Relaxed surfaces of Pb3Ir3O11 (Pn-3)

Miller indices refer to the conventional cell with roughly a = 9.3 Å. A slab's termination, or an adsorbate's site, needn't be the most stable one. Unless it was free, the lattice is the bulk crystal's, which may come from another functional.

A (111) slab (24 Ir, 88 O and 24 Pb atoms), relaxed in r2SCAN:
136
Lattice="13.4622 0 0 6.7311 11.6586 0 0 0 26.7192" pbc="T T F"
O 3.351 0.233 6.837
O 11.585 2.786 6.837
O 5.257 8.64 6.837
O 13.462 7.772 7.454
Ir 3.803 0.898 8.324
Ir 10.783 2.844 8.324
Ir 5.608 7.916 8.324
O 9.007 2.32 8.399
O 4.237 2.698 8.399
O 6.949 6.64 8.399
Pb 15.181 6.667 8.391
Pb 11.645 6.837 8.391
Pb 13.56 9.814 8.391
O 15.297 3.86 9.11
O 9.157 8.14 9.11
O 15.933 11.317 9.11
O 11.34 4.177 9.535
O 17.637 7.732 9.535
O 11.41 11.408 9.535
Pb 0 0 9.621
O 13.424 6.051 9.689
O 14.972 8.6 9.689
O 11.99 8.667 9.689
O 2.722 1.463 9.868
O 10.834 1.626 9.868
O 6.637 8.57 9.868
Ir 8.941 1.215 10.045
O 7.046 1.289 10.043
Ir 3.313 3.308 10.045
O 4.324 4.912 10.043
O 8.823 5.458 10.043
Ir 7.939 7.136 10.045
Pb 13.566 3.978 10.654
Pb 10.124 9.579 10.654
Pb 16.696 9.76 10.654
Pb 6.731 3.886 10.871
Ir 5.618 0.591 11.131
O 13.492 1.692 11.14
O 4.796 2.385 11.086
O 8.999 2.961 11.086
Ir 10.141 4.569 11.131
O 6.398 6.313 11.086
Ir 4.434 6.498 11.131
O 8.182 10.787 11.14
O 18.713 10.838 11.14
O 11.03 6.315 11.293
O 15.94 6.394 11.293
Pb 13.462 7.772 11.331
O 13.417 10.608 11.293
O 9.133 0.154 11.699
O 2.298 3.672 11.699
O 8.762 7.833 11.699
O 11.591 3.861 12.211
O 17.785 8.107 12.211
O 11.011 11.349 12.211
Pb 1.803 1.034 12.54
Pb 11.665 1.045 12.54
Pb 6.725 9.58 12.54
O 6.649 1.014 12.732
O 13.842 5.244 12.689
O 9.26 5.251 12.732
O 4.285 5.394 12.732
O 11.082 8.707 12.689
O 15.462 9.366 12.689
Ir 15.798 5.254 12.867
Ir 10.113 7.009 12.867
Ir 14.476 11.055 12.867
O 6.731 3.886 13.117
O 0 0 13.602
Ir 12.449 4.49 13.852
Ir 16.812 8.536 13.852
Ir 11.126 10.291 13.852
O 13.545 2.872 13.987
O 11.462 6.179 14.031
O 15.842 6.837 14.031
O 9.177 10.151 13.987
O 13.082 10.301 14.031
O 17.665 10.294 13.987
Pb 8.528 2.841 14.179
Pb 4.928 2.853 14.179
Pb 6.738 5.965 14.179
O 8.603 0.025 14.508
O 2.451 4.196 14.508
O 9.139 7.438 14.508
O 4.433 0.215 15.02
O 11.06 3.732 15.02
O 4.7 7.712 15.02
O 13.508 4.937 15.426
Pb 13.462 7.772 15.388
O 10.984 9.151 15.426
O 15.895 9.23 15.426
O 11.194 0.925 15.633
O 1.935 1.501 15.633
O 6.701 2.194 15.579
Ir 14.576 3.295 15.588
O 8.212 4.707 15.579
O 5.28 4.758 15.579
Ir 9.028 9.047 15.588
O 7.064 9.232 15.633
Ir 16.783 10.975 15.588
Pb 0 0 15.848
Pb 10.228 5.784 16.065
Pb 16.801 5.966 16.065
Pb 13.358 11.567 16.065
Ir 3.418 0.578 16.674
O 13.147 2.597 16.676
Ir 11.252 2.671 16.674
Ir 5.523 8.41 16.674
O 18.102 10.088 16.676
O 9.137 10.633 16.676
O 9.36 2.26 16.852
O 4.008 2.423 16.852
O 6.825 6.976 16.852
O 11.952 6.945 17.03
O 14.934 6.879 17.03
O 13.5 9.494 17.03
Pb 6.731 3.886 17.098
O 15.514 4.136 17.184
O 9.287 7.813 17.184
O 15.585 11.367 17.184
O 4.896 0.026 17.609
O 10.992 4.227 17.609
O 4.305 7.406 17.609
O 2.493 1.187 18.32
O 11.187 1.565 18.32
Pb 13.364 5.731 18.329
Pb 15.279 8.708 18.329
O 6.513 8.906 18.32
Pb 11.743 8.878 18.329
Ir 9.411 1.041 18.395
Ir 2.927 2.988 18.395
Ir 7.855 7.63 18.395
O 13.462 7.772 19.265
O 8.61 1.099 19.883
O 3.377 3.653 19.883
O 8.206 6.907 19.883

A (100) slab (24 Ir, 88 O and 24 Pb atoms, net moment 0.8 μB), relaxed in r2SCAN with the first 73 atoms held:
136
Lattice="9.5192 0 0 0 9.5192 0 0 0 33.0054" pbc="T T F"
O 7.058 0.418 11.476
Ir 7.139 2.38 11.517
O 7.221 4.342 11.476
O 0.912 7.058 11.97
O 3.848 7.221 11.97
Pb 4.76 0 12.387
Pb 0 4.76 12.387
O 5.671 2.298 12.805
O 8.608 2.462 12.805
O 2.298 5.177 13.299
Ir 2.38 7.139 13.258
O 2.462 9.101 13.299
O 2.38 2.38 13.53
Pb 5.872 5.872 13.5
Pb 8.407 8.407 13.5
O 8.188 6.09 13.718
O 6.09 8.188 13.718
O 4.342 0.912 14.685
O 0.418 3.848 14.685
O 0.418 0.912 14.849
Ir 2.38 0.871 14.767
O 7.139 1.142 14.767
Ir 5.63 2.38 14.767
Ir 8.648 2.38 14.767
O 7.139 3.617 14.767
O 4.342 3.848 14.849
Ir 2.38 3.889 14.767
O 1.142 7.139 14.767
O 3.617 7.139 14.767
O 6.09 6.09 15.816
O 8.188 8.188 15.816
O 2.38 2.38 16.005
Pb 8.407 5.872 16.035
Pb 5.872 8.407 16.035
O 2.462 5.177 16.235
O 2.298 9.101 16.235
Ir 2.38 7.139 16.276
O 8.608 2.298 16.729
O 5.671 2.462 16.729
Pb 0 0 17.147
Pb 4.76 4.76 17.147
O 3.848 7.058 17.565
O 0.912 7.221 17.565
Ir 7.139 2.38 18.018
O 7.221 0.418 18.059
O 7.058 4.342 18.059
Pb 3.648 1.112 18.259
Pb 1.112 3.648 18.259
O 7.139 7.139 18.289
O 1.331 1.331 18.478
O 3.429 3.429 18.478
O 5.177 5.671 19.445
O 9.101 8.608 19.445
O 5.902 2.38 19.527
O 8.377 2.38 19.527
Ir 7.139 5.63 19.527
O 2.38 5.902 19.527
Ir 0.871 7.139 19.527
Ir 3.889 7.139 19.527
O 2.38 8.377 19.527
Ir 7.139 8.648 19.527
O 9.101 5.671 19.609
O 5.177 8.608 19.609
O 3.429 1.331 20.576
O 1.331 3.429 20.576
Pb 1.112 1.112 20.795
Pb 3.648 3.648 20.795
O 7.139 7.139 20.764
O 7.058 0.418 20.995
Ir 7.139 2.38 21.036
O 7.221 4.342 20.995
O 0.912 7.058 21.489
O 3.848 7.221 21.489
O 8.621 2.301 7.421
O 5.658 2.459 7.421
Pb 0.003 0.046 7.781
Pb 4.756 4.713 7.781
O 0.841 7.091 8.176
O 3.918 7.188 8.176
Ir 7.139 2.38 8.437
O 7.175 0.403 8.517
O 7.103 4.356 8.517
Pb 3.714 1.055 8.814
Pb 1.045 3.704 8.814
O 7.139 7.139 8.778
O 1.369 1.368 8.889
O 3.39 3.391 8.889
O 5.933 2.385 10.02
O 8.346 2.374 10.02
O 5.172 5.61 9.954
Ir 7.169 5.631 9.989
Ir 0.871 7.141 9.965
Ir 3.889 7.138 9.965
Ir 7.11 8.648 9.989
O 9.107 8.669 9.954
O 9.114 5.619 10.142
O 2.396 5.875 10.06
O 2.363 8.404 10.06
O 5.164 8.659 10.142
O 3.452 1.345 11.036
O 1.308 3.415 11.036
O 7.139 7.139 11.221
Pb 1.135 1.084 11.286
Pb 3.624 3.676 11.286
Pb 0.046 4.79 21.936
Pb 4.713 9.489 21.936
O 5.652 2.241 22.329
O 8.627 2.519 22.329
Ir 2.38 7.139 22.756
O 2.305 5.184 22.879
O 2.454 9.095 22.879
O 2.38 2.38 23.129
Pb 5.857 5.877 23.171
Pb 8.421 8.401 23.171
O 8.222 6.048 23.305
O 6.057 8.23 23.305
O 4.329 0.939 24.209
Ir 8.671 2.35 24.215
Ir 5.608 2.41 24.215
O 0.431 3.82 24.209
O 0.415 0.953 24.35
O 4.345 3.807 24.35
O 3.661 7.118 24.257
O 1.099 7.16 24.257
Ir 2.364 0.878 24.398
Ir 2.395 3.882 24.398
O 7.093 1.196 24.462
O 7.186 3.564 24.462
O 6.156 6.163 25.372
O 8.123 8.116 25.372
O 2.38 2.38 25.62
Pb 8.338 5.901 25.593
Pb 5.941 8.378 25.593
O 2.377 5.275 25.718
Ir 2.38 7.139 25.67
O 2.382 9.004 25.718

A (110) slab (24 Ir, 88 O and 24 Pb atoms), relaxed in r2SCAN with the first 56 atoms held:
136
Lattice="9.5192 0 0 0 13.4622 0 0 0 27.6489" pbc="T T F"
Ir 2.38 2.299 11.545
O 4.342 2.385 11.516
Ir 7.139 9.03 11.545
O 5.177 9.116 11.516
O 0.418 2.269 11.631
O 9.101 9.001 11.631
O 2.298 0.349 11.672
O 7.139 2.491 11.737
O 2.38 4.241 11.737
O 7.221 7.08 11.672
O 2.38 9.222 11.737
O 7.139 10.972 11.737
Pb 0 0 12.612
Ir 5.63 3.366 12.612
Ir 8.648 3.366 12.612
Pb 0 6.731 12.612
Ir 0.871 10.097 12.612
Ir 3.889 10.097 12.612
O 2.38 2.491 13.487
O 7.139 4.241 13.487
O 7.139 9.222 13.487
O 2.38 10.972 13.487
O 0.418 4.462 13.592
O 2.298 6.382 13.552
O 9.101 11.193 13.592
O 7.221 13.113 13.552
O 4.342 4.346 13.708
Ir 2.38 4.432 13.679
O 5.177 11.077 13.708
Ir 7.139 11.164 13.679
O 8.608 1.92 13.941
O 0.912 8.651 13.941
O 5.671 2.036 14.057
O 3.848 8.767 14.057
Pb 3.648 0 14.184
Pb 5.872 6.731 14.184
O 1.331 0 14.494
O 8.188 6.731 14.494
Ir 7.139 1.067 14.91
Ir 2.38 7.798 14.91
O 2.462 4.306 15.628
O 7.058 11.037 15.628
O 5.902 0 15.977
O 8.377 0 15.977
O 3.429 1.484 15.977
Pb 1.112 1.793 15.977
Pb 4.76 3.366 15.977
Pb 8.407 4.938 15.977
O 6.09 5.247 15.977
O 1.142 6.731 15.977
O 3.617 6.731 15.977
O 6.09 8.215 15.977
Pb 8.407 8.524 15.977
Pb 4.76 10.097 15.977
Pb 1.112 11.669 15.977
O 3.429 11.979 15.977
O 1.056 1.592 7.185
O 8.463 8.323 7.184
Pb 5.772 0.038 7.421
Pb 3.746 6.769 7.421
O 3.892 2.124 7.566
O 5.627 8.856 7.567
O 7.93 0.1 7.784
O 1.589 6.83 7.784
Ir 2.399 1.256 8.206
Ir 7.12 7.988 8.206
O 6.904 4.279 9.002
O 2.615 11.01 9.002
Pb 1.016 5.111 9.07
O 3.559 5.179 9.065
Pb 8.503 11.843 9.07
O 5.96 11.91 9.065
O 3.555 0.08 9.246
O 6.033 1.523 9.172
Pb 8.354 1.816 9.195
O 8.34 6.653 9.182
O 5.964 6.811 9.246
O 3.486 8.254 9.172
Pb 1.165 8.546 9.195
O 1.179 13.383 9.182
Pb 4.818 3.376 9.301
Pb 4.702 10.107 9.301
O 2.478 2.544 9.627
O 7.041 9.275 9.627
Ir 7.107 5.647 10.266
Ir 2.412 12.378 10.266
O 1.348 6.719 10.633
O 8.172 13.451 10.633
Pb 3.62 6.67 11.019
Pb 5.899 13.402 11.019
O 5.612 4.743 11.214
O 3.908 11.474 11.214
O 8.583 4.79 11.258
O 0.936 11.521 11.258
O 7.033 2.395 16.343
O 2.486 9.126 16.343
Ir 2.37 5.678 17.054
Ir 7.15 12.409 17.054
O 8.125 6.71 17.48
O 1.394 13.441 17.48
Pb 3.731 0.024 17.746
Pb 5.788 6.755 17.746
O 3.849 4.655 17.867
O 5.671 11.386 17.867
O 0.862 4.846 18.024
O 8.657 11.577 18.024
O 5.14 2.429 18.239
O 4.379 9.16 18.24
Ir 7.106 2.233 18.308
O 9.081 2.309 18.337
O 0.438 9.04 18.338
Ir 2.413 8.964 18.308
O 7.149 0.323 18.396
O 2.37 7.054 18.396
O 7.117 4.19 18.456
O 2.402 10.921 18.456
O 2.353 2.454 18.623
O 7.166 9.185 18.623
Pb 0.225 0.003 19.326
Ir 0.815 3.454 19.316
Ir 3.853 3.459 19.344
Pb 9.293 6.734 19.326
Ir 5.667 10.189 19.344
Ir 8.704 10.185 19.316
O 7.159 2.451 20.253
O 2.308 4.082 20.338
O 2.36 9.182 20.253
O 7.211 10.813 20.338
O 5.147 4.24 20.445
Ir 7.061 4.384 20.362
O 9.034 4.411 20.363
O 7.1 6.202 20.398
O 4.373 10.971 20.445
O 0.486 11.143 20.363
Ir 2.459 11.115 20.362
O 2.42 12.933 20.4
